Relaxed surfaces of Ag2CdGeTe2Se2 (C2)

Miller indices refer to the conventional cell with roughly a = 13.9 Å, b = 6.2 Å, c = 6.2 Å, beta = 115.5°. A slab's termination, or an adsorbate's site, needn't be the most stable one. Unless it was free, the lattice is the bulk crystal's, which may come from another functional.

A (100) slab with CO added as an adsorbate (Ag4CCd2Ge2OSe4Te4), relaxed in r2SCAN+rVV10 with the first 11 atoms held:
18
Lattice="0 6.0613 0 -6.1002 0 0 0 0 26.7017" pbc="T T F"
Ag -5.992 5.979 7.217
Te -1.557 1.9 7.351
Se -4.41 4.134 7.589
Cd -3.032 0.008 8.964
Ge -5.983 3.047 9.03
Se -4.815 1.478 10.418
Te -1.309 4.513 10.653
Ag -3.152 2.857 11.799
Ag -0.102 0.323 12.403
Te -4.359 4.728 13.549
Se -1.765 1.702 13.783
Ge -2.951 0.13 15.172
Cd -6.084 3.202 15.205
Se -1.378 5.11 16.594
Te -4.546 1.407 16.821
Ag -2.38 2.912 17.368
C -1.367 1.816 18.938
O -1.325 1.225 19.901
